Relaxed structures from a DFT study of interstitial F at the threading mixed (a+c) dislocation in GaN (P63mc)

They can include metastable forms and reference structures, such as a clean host or a free molecule. Learned potentials proposed many of the starting structures, and made any amorphous part.

The defect in the dipole's cell (FGa336N336, charge +2, net moment 1 μB), relaxed in r2SCAN:
673
Lattice="19.2073 -19.3712 2.4399 18.9034 19.3712 -3.2153 0 0 10.3674" pbc="T T T"
N 21.734 9.213 -1.77
N 17.021 11.963 -1.789
N 23.368 11.995 -1.783
N 20.217 11.972 -1.721
N 15.663 14.797 -1.674
N 18.831 14.747 -1.595
N 21.977 14.759 -1.606
Ga 28.046 7.462 -1.54
Ga 13.744 10.063 -1.479
Ga 26.465 10.17 -1.385
N 20.666 17.536 -1.389
N 17.494 17.561 -1.365
Ga 15.321 7.248 -1.348
Ga 26.614 4.736 -1.172
Ga 24.919 7.434 -1.222
Ga 16.942 10.083 -1.22
Ga 23.322 10.16 -1.177
Ga 15.439 12.9 -1.191
Ga 24.966 12.921 -1.18
Ga 18.567 7.333 -1.125
Ga 21.768 7.389 -1.09
Ga 20.149 10.121 -1.122
Ga 18.643 12.879 -1.065
Ga 21.819 12.905 -1.062
Ga 23.497 4.666 -0.97
Ga 28.592 2.117 -0.855
Ga 20.33 4.612 -0.926
Ga 17.319 15.685 -0.899
Ga 20.443 15.672 -0.888
Ga 25.416 1.963 -0.76
Ga 22.272 1.881 -0.673
Ga 19.132 18.457 -0.661
Ga 35.359 0.972 -0.602
Ga 32.219 1.252 -0.619
Ga 19.123 1.825 -0.645
N 32.582 4.785 -0.418
N 7.091 4.65 -0.267
Ga 12.849 0.539 -0.129
Ga 34.177 3.781 -0.129
N 10.365 4.58 -0.093
Ga 9.89 0.845 0.039
N 8.873 7.405 -0.043
Ga 3.588 0.925 0.074
Ga 6.747 0.918 0.054
N 10.541 10.215 0.144
N 29.543 4.825 0.214
Ga 16.779 -3.799 0.293
Ga 5.455 3.701 0.277
Ga 8.663 3.666 0.346
N 12.13 7.317 0.256
N 13.736 4.396 0.425
N 27.98 7.485 0.4
Ga 7.216 6.472 0.467
N 13.767 10.116 0.494
F 32.008 -4.755 0.596
Ga 11.935 3.568 0.573
Ga 31.184 4.135 0.645
N 15.348 7.254 0.624
N 26.415 10.193 0.558
N 12.206 -4.77 0.71
Ga 10.434 6.407 0.666
N 24.894 7.427 0.723
N 16.947 10.097 0.744
Ga 15.398 -6.588 0.811
N 26.586 4.706 0.77
Ga 29.607 6.631 0.845
N 18.578 7.32 0.837
N 20.137 10.13 0.833
N 23.293 10.172 0.772
N 15.431 12.932 0.774
N 24.914 12.954 0.768
Ga 31.393 -6.633 0.941
N 17.128 4.494 0.927
N 21.764 7.378 0.863
Ga 12.1 9.178 0.924
N 18.616 12.908 0.894
N 21.779 12.931 0.891
N 20.355 4.58 1.032
N 23.507 4.637 0.98
Ga 13.686 6.271 1.05
Ga 28.028 9.287 1.038
N 33.52 -1.67 1.082
N 28.657 2.031 1.098
N 17.237 15.715 1.059
N 20.383 15.708 1.066
N 7.568 -7.382 1.228
Ga 13.846 -4.059 1.168
N 25.453 1.912 1.197
Ga 15.324 9.122 1.248
Ga 13.798 11.939 1.21
Ga 12.284 -6.581 1.316
N 9.24 -4.662 1.261
N 30.309 -0.55 1.327
N 32.264 1.296 1.325
N 16 1.641 1.34
N 19.151 1.781 1.312
N 22.307 1.842 1.283
Ga 28.187 3.863 1.35
Ga 26.505 6.549 1.281
Ga 24.895 9.257 1.33
N 19.075 18.492 1.292
N 35.384 1.023 1.358
Ga 16.973 6.378 1.421
Ga 18.547 9.178 1.436
Ga 17.007 11.94 1.43
Ga 10.703 -9.234 1.477
N 6.19 -4.604 1.503
N 27.252 -0.765 1.469
Ga 20.203 6.444 1.548
Ga 23.375 6.491 1.5
Ga 21.741 9.223 1.463
Ga 20.206 11.964 1.508
Ga 23.371 11.993 1.452
Ga 33.565 -3.478 1.562
N 11.207 -1.981 1.557
N 21.046 -0.958 1.62
N 24.187 -0.907 1.557
Ga 15.587 3.51 1.577
Ga 25.117 3.768 1.636
Ga 15.643 14.743 1.589
Ga 18.803 14.73 1.642
Ga 21.958 14.745 1.628
N 8.074 -1.842 1.689
N 14.756 -1.362 1.689
N 17.882 -1.054 1.698
Ga 18.802 3.649 1.731
Ga 21.985 3.706 1.74
Ga 9.18 -6.499 1.77
Ga 10.842 -3.819 1.841
N 4.921 -1.826 1.78
Ga 35.201 -0.833 1.817
N 12.83 0.574 1.8
N 34.143 3.848 1.805
Ga 20.644 17.517 1.841
N 22.991 -3.698 1.89
N 26.189 -3.655 1.898
Ga 32.091 -0.6 1.899
Ga 27.107 1.132 1.902
Ga 17.482 17.535 1.861
N 19.851 -3.747 1.985
N 3.613 0.948 2.029
N 6.771 0.948 2.008
N 9.905 0.891 1.99
Ga 20.78 0.917 2.043
Ga 23.934 0.973 1.985
Ga 30.424 1.647 2.006
N 23.08 -14.72 2.133
N 24.816 -6.452 2.131
Ga 7.792 -3.702 2.138
N 29.363 -3.498 2.106
Ga 17.653 0.831 2.085
Ga 33.87 1.998 2.133
N 19.909 -14.723 2.197
N 23.274 -9.222 2.246
N 21.62 -6.486 2.157
N 16.76 -3.882 2.228
Ga 28.898 -1.358 2.181
Ga 14.65 0.578 2.24
N 5.481 3.728 2.234
N 21.637 -11.979 2.265
N 24.837 -11.963 2.256
N 20.096 -9.25 2.34
N 26.499 -9.197 2.316
N 18.471 -6.541 2.345
N 28.075 -6.385 2.288
Ga 4.676 -3.686 2.275
Ga 22.665 -1.826 2.329
Ga 25.799 -1.758 2.279
N 8.696 3.708 2.309
N 16.79 -14.665 2.377
N 18.48 -11.973 2.419
N 30.489 -3.635 2.382
Ga 19.524 -1.882 2.406
Ga 12.879 -1.401 2.398
Ga 9.718 -0.997 2.388
N 7.242 6.498 2.427
Ga 16.376 -2.037 2.513
Ga 3.382 -0.916 2.518
Ga 6.544 -0.923 2.465
N 11.97 3.605 2.532
N 31.048 3.731 2.454
Ga 19.632 -18.449 2.557
N 16.941 -9.26 2.597
Ga 21.455 -4.622 2.649
Ga 24.592 -4.577 2.597
N 10.47 6.437 2.632
Ga 21.488 -15.68 2.737
N 15.343 -11.938 2.727
N 15.341 -6.561 2.749
Ga 11.57 1.703 2.721
Ga 8.397 1.823 2.738
Ga 5.231 1.858 2.729
Ga 18.348 -15.675 2.844
Ga 23.227 -7.37 2.816
Ga 18.37 -4.687 2.829
Ga 27.669 -4.581 2.782
Ga 2.069 1.853 2.757
Ga 32.67 4.663 2.833
N 29.55 6.541 2.781
Ga 20.068 -12.918 2.937
Ga 23.228 -12.904 2.856
Ga 21.697 -10.153 2.925
Ga 24.873 -10.125 2.907
Ga 20.082 -7.413 2.925
Ga 26.426 -7.341 2.867
N 31.441 -6.417 2.858
N 12.126 9.2 2.895
N 13.793 -9.24 2.987
N 13.727 -3.772 2.986
Ga 7.109 4.619 2.956
N 13.739 6.296 3.027
N 27.979 9.249 2.977
Ga 18.553 -10.165 3.1
Ga 28.088 -10.117 3.061
Ga 10.367 4.531 3.12
Ga 16.944 -12.888 3.162
N 12.211 -11.891 3.167
Ga 16.966 -7.443 3.212
Ga 29.695 -7.296 3.229
N 26.453 6.496 3.224
Ga 8.855 7.379 3.174
N 15.331 9.159 3.215
N 13.746 12.054 3.171
N 12.222 -6.523 3.255
Ga 15.312 -4.723 3.308
N 28.091 3.746 3.293
N 24.865 9.238 3.275
Ga 15.418 -10.143 3.424
N 10.645 -9.202 3.418
N 33.325 -3.584 3.428
N 16.989 6.373 3.384
N 23.343 6.457 3.449
N 18.549 9.186 3.396
N 21.73 9.215 3.414
Ga 10.496 10.183 3.362
N 16.995 11.979 3.394
N 23.362 11.996 3.401
N 15.534 3.521 3.518
Ga 29.684 4.756 3.462
N 20.189 6.426 3.503
Ga 12.087 7.286 3.466
N 20.204 11.979 3.464
N 15.542 14.817 3.54
Ga 13.84 -12.792 3.563
Ga 13.844 -7.444 3.649
N 25.059 3.702 3.58
Ga 28.045 7.458 3.644
N 18.782 14.758 3.598
N 21.96 14.762 3.58
N 9.117 -6.457 3.713
Ga 31.757 -4.66 3.665
N 18.763 3.621 3.688
N 21.939 3.663 3.692
Ga 13.759 4.407 3.656
Ga 13.703 10.126 3.711
Ga 12.274 -10.101 3.843
N 10.743 -3.733 3.776
N 35.139 -0.832 3.767
N 32.098 -0.626 3.827
Ga 15.311 7.267 3.835
Ga 26.464 10.169 3.799
N 20.656 17.537 3.796
N 17.476 17.562 3.817
N 23.88 0.914 3.939
N 27.061 1.018 3.854
N 30.302 1.348 3.912
Ga 12.356 -4.724 3.957
N 17.606 0.789 4.033
N 20.731 0.866 3.995
Ga 26.614 4.729 4.013
Ga 24.919 7.432 3.961
Ga 16.928 10.095 3.964
Ga 23.32 10.161 4.007
Ga 15.398 12.914 3.994
Ga 24.963 12.92 4.004
Ga 10.72 -7.411 4.111
N 7.719 -3.65 4.083
N 28.901 -1.727 4.102
N 33.85 2.066 4.081
Ga 17.082 4.546 4.14
Ga 18.562 7.338 4.059
Ga 21.766 7.39 4.094
Ga 20.143 10.125 4.061
Ga 18.624 12.886 4.121
Ga 21.811 12.906 4.123
N 4.613 -3.644 4.225
N 25.764 -1.828 4.223
N 14.611 0.55 4.172
Ga 23.498 4.662 4.214
N 22.619 -1.885 4.28
Ga 33.508 -1.729 4.338
N 12.823 -1.323 4.333
N 9.656 -0.942 4.347
Ga 28.59 2.095 4.336
Ga 20.329 4.613 4.257
Ga 17.234 15.694 4.287
Ga 20.416 15.674 4.297
N 19.474 -1.94 4.359
N 6.481 -0.874 4.42
Ga 25.423 1.946 4.426
N 19.653 -18.422 4.513
Ga 7.595 -7.38 4.47
Ga 9.27 -4.687 4.506
N 24.584 -4.62 4.55
N 16.373 -2.118 4.462
N 3.323 -0.875 4.472
Ga 19.122 1.826 4.538
Ga 22.273 1.879 4.511
Ga 19.117 18.454 4.523
N 21.405 -4.669 4.598
Ga 30.295 -0.529 4.591
Ga 35.362 0.974 4.59
Ga 32.214 1.229 4.574
Ga 15.977 1.714 4.564
N 21.505 -15.658 4.69
Ga 6.184 -4.618 4.742
N 27.851 -4.55 4.697
Ga 27.273 -0.757 4.702
N 11.505 1.793 4.679
N 2.014 1.891 4.71
N 5.183 1.9 4.683
N 8.356 1.876 4.694
N 18.35 -15.645 4.794
N 23.239 -12.887 4.81
N 23.21 -7.387 4.771
N 26.439 -7.343 4.832
N 18.291 -4.749 4.773
Ga 11.153 -2.07 4.792
Ga 21.015 -0.917 4.848
Ga 24.154 -0.862 4.791
N 32.571 4.775 4.763
N 20.06 -12.903 4.887
N 21.684 -10.152 4.876
N 24.884 -10.118 4.864
N 20.036 -7.436 4.872
Ga 8.043 -1.877 4.917
Ga 14.726 -1.284 4.928
Ga 17.858 -0.993 4.921
N 7.092 4.651 4.918
N 18.517 -10.169 5.045
N 28.119 -10.102 5.026
Ga 4.896 -1.848 5.01
N 16.91 -12.872 5.104
Ga 22.952 -3.667 5.117
Ga 26.108 -3.589 5.115
Ga 12.849 0.539 5.055
Ga 34.17 3.777 5.053
N 10.365 4.582 5.091
N 8.874 7.41 5.142
N 16.895 -7.48 5.154
N 29.731 -7.283 5.188
N 15.192 -4.818 5.243
Ga 19.828 -3.709 5.218
Ga 9.89 0.846 5.223
Ga 6.747 0.918 5.238
Ga 18.123 -17.501 5.269
Ga 3.59 0.926 5.259
N 10.541 10.233 5.337
Ga 19.962 -14.754 5.432
Ga 23.116 -14.747 5.363
N 15.357 -10.172 5.365
Ga 21.606 -6.462 5.39
Ga 24.78 -6.425 5.36
Ga 29.41 -3.577 5.391
N 29.544 4.822 5.398
N 12.129 7.325 5.441
N 13.758 -12.865 5.502
Ga 21.663 -11.99 5.499
Ga 24.841 -11.976 5.482
Ga 23.27 -9.215 5.476
Ga 26.468 -9.196 5.541
Ga 28.006 -6.413 5.523
N 31.294 -4.412 5.488
Ga 16.777 -3.8 5.477
Ga 5.456 3.702 5.461
Ga 8.664 3.668 5.53
Ga 16.861 -14.713 5.619
Ga 20.115 -9.242 5.577
N 13.767 -7.484 5.588
Ga 18.485 -6.514 5.587
N 13.735 4.401 5.609
Ga 7.216 6.475 5.65
N 27.98 7.485 5.583
Ga 18.527 -11.991 5.659
N 13.753 10.149 5.676
N 26.415 10.193 5.742
N 12.209 -10.14 5.781
Ga 16.982 -9.274 5.839
Ga 11.936 3.57 5.756
Ga 31.181 4.124 5.846
Ga 10.434 6.411 5.849
N 15.343 7.265 5.805
N 12.204 -4.771 5.894
N 24.893 7.43 5.906
N 16.944 10.106 5.927
Ga 15.399 -11.983 5.969
N 10.651 -7.435 6.05
Ga 15.396 -6.589 5.995
N 26.583 4.711 5.953
Ga 29.606 6.629 6.028
N 18.575 7.324 6.019
N 21.762 7.381 6.046
N 20.134 10.133 6.016
N 23.291 10.173 5.956
N 15.428 12.943 5.957
N 24.913 12.954 5.951
Ga 31.304 -6.317 6.075
N 17.125 4.498 6.109
Ga 12.098 9.192 6.104
N 18.61 12.91 6.078
N 21.777 12.932 6.075
Ga 13.848 -9.271 6.231
N 20.352 4.583 6.215
N 23.502 4.642 6.162
Ga 13.685 6.276 6.232
Ga 28.027 9.287 6.221
N 17.202 15.719 6.239
N 20.371 15.708 6.248
N 33.486 -1.692 6.289
N 28.64 2.038 6.28
Ga 12.277 -11.932 6.411
N 7.566 -7.383 6.412
N 9.237 -4.662 6.445
Ga 13.845 -4.06 6.352
N 25.44 1.925 6.378
Ga 15.317 9.138 6.421
Ga 13.767 11.998 6.35
Ga 12.283 -6.582 6.5
N 30.277 -0.504 6.499
N 35.374 1.011 6.547
N 32.257 1.308 6.508
N 15.998 1.642 6.523
N 19.147 1.783 6.495
N 22.298 1.848 6.466
Ga 28.185 3.868 6.534
Ga 26.504 6.552 6.465
Ga 24.894 9.258 6.513
N 19.067 18.491 6.476
Ga 33.207 -3.555 6.635
N 27.204 -0.726 6.625
Ga 16.97 6.383 6.602
Ga 18.544 9.182 6.618
Ga 21.739 9.225 6.646
Ga 16.997 11.949 6.612
Ga 23.37 11.994 6.636
Ga 10.702 -9.236 6.661
N 6.183 -4.603 6.688
N 11.205 -1.981 6.741
N 24.162 -0.895 6.741
Ga 20.2 6.447 6.731
Ga 23.373 6.494 6.683
Ga 20.203 11.967 6.691
Ga 15.57 14.766 6.719
N 21.034 -0.955 6.803
Ga 15.587 3.512 6.76
Ga 25.112 3.775 6.817
Ga 18.78 14.734 6.813
Ga 21.951 14.747 6.809
N 8.071 -1.843 6.873
N 14.753 -1.362 6.873
N 17.877 -1.053 6.881
Ga 18.8 3.651 6.914
Ga 21.982 3.71 6.923
Ga 9.178 -6.5 6.954
Ga 10.84 -3.819 7.025
N 26.03 -3.634 7.047
N 4.917 -1.826 6.964
Ga 35.167 -0.859 7.002
N 12.828 0.574 6.983
N 34.145 3.853 6.986
Ga 17.468 17.534 7.039
Ga 20.638 17.516 7.022
N 22.946 -3.699 7.071
Ga 32.07 -0.591 7.074
Ga 27.09 1.134 7.082
N 18.063 -17.463 7.221
N 19.833 -3.747 7.168
N 29.012 -3.351 7.203
N 3.611 0.948 7.213
N 6.77 0.948 7.192
N 9.904 0.891 7.173
Ga 20.775 0.919 7.226
Ga 23.925 0.981 7.168
Ga 30.385 1.571 7.165
N 23.08 -14.72 7.317
N 21.611 -6.489 7.342
N 24.802 -6.452 7.322
Ga 7.788 -3.702 7.322
Ga 28.849 -1.438 7.286
Ga 17.65 0.832 7.268
Ga 33.865 2.002 7.314
N 19.908 -14.723 7.381
N 21.635 -11.981 7.449
N 24.835 -11.964 7.44
N 23.27 -9.226 7.43
N 16.752 -3.882 7.412
Ga 14.648 0.578 7.424
N 5.481 3.728 7.418
N 20.093 -9.252 7.524
N 26.49 -9.196 7.504
N 18.467 -6.543 7.53
N 28.038 -6.403 7.478
Ga 4.666 -3.686 7.46
Ga 22.65 -1.826 7.51
Ga 25.78 -1.741 7.454
N 8.695 3.708 7.492
N 16.786 -14.668 7.561
N 18.477 -11.975 7.603
Ga 19.516 -1.881 7.59
Ga 12.878 -1.401 7.582
Ga 9.716 -0.998 7.571
Ga 6.541 -0.923 7.649
N 7.243 6.5 7.61
Ga 19.634 -18.448 7.743
Ga 16.372 -2.037 7.697
Ga 3.376 -0.917 7.702
N 11.97 3.604 7.716
N 31.055 3.754 7.651
N 16.938 -9.263 7.78
Ga 21.431 -4.624 7.835
Ga 24.534 -4.578 7.797
Ga 27.605 -4.527 7.763
N 10.47 6.436 7.816
Ga 21.488 -15.68 7.921
N 15.339 -11.942 7.91
N 15.339 -6.562 7.933
Ga 11.568 1.702 7.904
Ga 8.395 1.823 7.921
Ga 2.066 1.852 7.941
Ga 5.229 1.858 7.912
Ga 18.347 -15.675 8.03
Ga 23.228 -12.905 8.04
Ga 23.22 -7.375 8
Ga 18.361 -4.689 8.014
Ga 32.674 4.675 8.017
N 29.55 6.551 7.964
Ga 20.067 -12.919 8.122
Ga 21.694 -10.155 8.109
Ga 24.87 -10.126 8.092
Ga 20.077 -7.416 8.11
Ga 26.421 -7.335 8.071
N 31.42 -6.292 8.064
Ga 7.109 4.62 8.139
N 12.132 9.193 8.08
Ga 28.089 -10.106 8.238
N 13.792 -9.241 8.171
N 13.724 -3.773 8.169
N 13.742 6.291 8.21
N 27.98 9.252 8.161
Ga 16.942 -12.89 8.346
Ga 18.551 -10.168 8.284
Ga 10.366 4.529 8.303
N 13.832 11.96 8.329
N 12.21 -11.892 8.351
Ga 16.963 -7.446 8.395
Ga 29.711 -7.253 8.378
N 12.22 -6.524 8.439
N 26.453 6.502 8.407
Ga 8.855 7.379 8.357
N 15.36 9.125 8.392
Ga 15.308 -4.724 8.492
N 28.093 3.762 8.474
N 24.867 9.239 8.459
Ga 10.489 10.167 8.539
Ga 15.415 -10.146 8.608
N 10.645 -9.202 8.601
N 33.191 -3.591 8.607
Ga 29.689 4.763 8.641
N 16.998 6.363 8.567
N 23.344 6.46 8.632
Ga 12.086 7.277 8.649
N 18.559 9.179 8.578
Ga 13.836 -12.799 8.745
N 15.535 3.519 8.703
N 20.193 6.423 8.686
Ga 13.842 -7.445 8.833
N 25.057 3.714 8.763
Ga 13.758 4.402 8.839
N 9.116 -6.457 8.896
Ga 31.488 -4.468 8.914
N 18.766 3.618 8.872
N 21.94 3.664 8.876
Ga 12.273 -10.102 9.027
N 10.741 -3.733 8.959
N 35.124 -0.836 8.951
N 32.085 -0.6 9.008
N 27.049 1.056 9.043
Ga 12.354 -4.724 9.141
N 23.88 0.922 9.124
N 30.314 1.395 9.1
N 28.862 -1.505 9.225
N 17.607 0.789 9.217
N 20.731 0.867 9.179
Ga 10.719 -7.412 9.295
N 7.717 -3.65 9.266
Ga 29.394 -3.366 9.253
N 33.857 2.077 9.265
Ga 17.086 4.54 9.325
N 4.608 -3.644 9.409
N 25.77 -1.809 9.412
N 14.611 0.55 9.356
N 19.475 -1.939 9.544
N 22.62 -1.881 9.464
Ga 33.478 -1.739 9.483
N 12.823 -1.323 9.517
N 9.655 -0.942 9.53
N 16.374 -2.117 9.646
N 6.479 -0.874 9.604
N 19.649 -18.424 9.697
Ga 7.594 -7.38 9.654
Ga 9.269 -4.687 9.69
N 3.319 -0.876 9.655
Ga 15.977 1.713 9.748
N 21.41 -4.664 9.786
N 24.595 -4.599 9.757
N 27.829 -4.477 9.768
Ga 30.294 -0.465 9.791
N 21.505 -15.658 9.874
Ga 6.181 -4.618 9.925
Ga 27.251 -0.707 9.885
N 11.505 1.792 9.862
N 2.013 1.89 9.893
N 5.183 1.899 9.867
N 8.355 1.875 9.877
N 18.35 -15.648 9.978
N 23.242 -12.883 9.994
N 23.22 -7.381 9.955
N 26.475 -7.31 10.034
N 18.294 -4.747 9.958
Ga 11.153 -2.07 9.976
Ga 21.017 -0.915 10.032
Ga 24.156 -0.859 9.97
N 20.062 -12.903 10.071
N 21.688 -10.149 10.06
N 24.893 -10.107 10.05
N 20.041 -7.434 10.056
Ga 8.042 -1.877 10.1
Ga 14.726 -1.284 10.112
Ga 17.859 -0.993 10.105
N 18.519 -10.167 10.229
N 28.121 -10.099 10.205
Ga 4.893 -1.848 10.193
N 16.913 -12.87 10.287
N 16.898 -7.478 10.337
Ga 22.96 -3.66 10.303
Ga 26.163 -3.587 10.281
N 29.766 -7.255 10.37
N 15.194 -4.817 10.428
Ga 19.831 -3.707 10.403
Ga 18.115 -17.507 10.452
Ga 23.116 -14.745 10.547
N 15.36 -10.168 10.548
Ga 24.793 -6.414 10.538
Ga 19.962 -14.755 10.615
Ga 21.613 -6.459 10.572
N 13.764 -12.855 10.685
Ga 21.665 -11.989 10.683
Ga 24.845 -11.969 10.666
Ga 23.276 -9.21 10.66
Ga 26.481 -9.174 10.722
Ga 28.043 -6.289 10.669
Ga 16.862 -14.712 10.802
Ga 18.529 -11.99 10.842
Ga 20.118 -9.241 10.761
N 13.768 -7.482 10.772
Ga 18.489 -6.513 10.77
N 12.211 -10.136 10.965
Ga 16.985 -9.271 11.022
Ga 15.403 -11.978 11.152
N 10.653 -7.434 11.233
Ga 13.85 -9.269 11.415
Ga 12.28 -11.928 11.594
N 18.062 -17.464 12.404
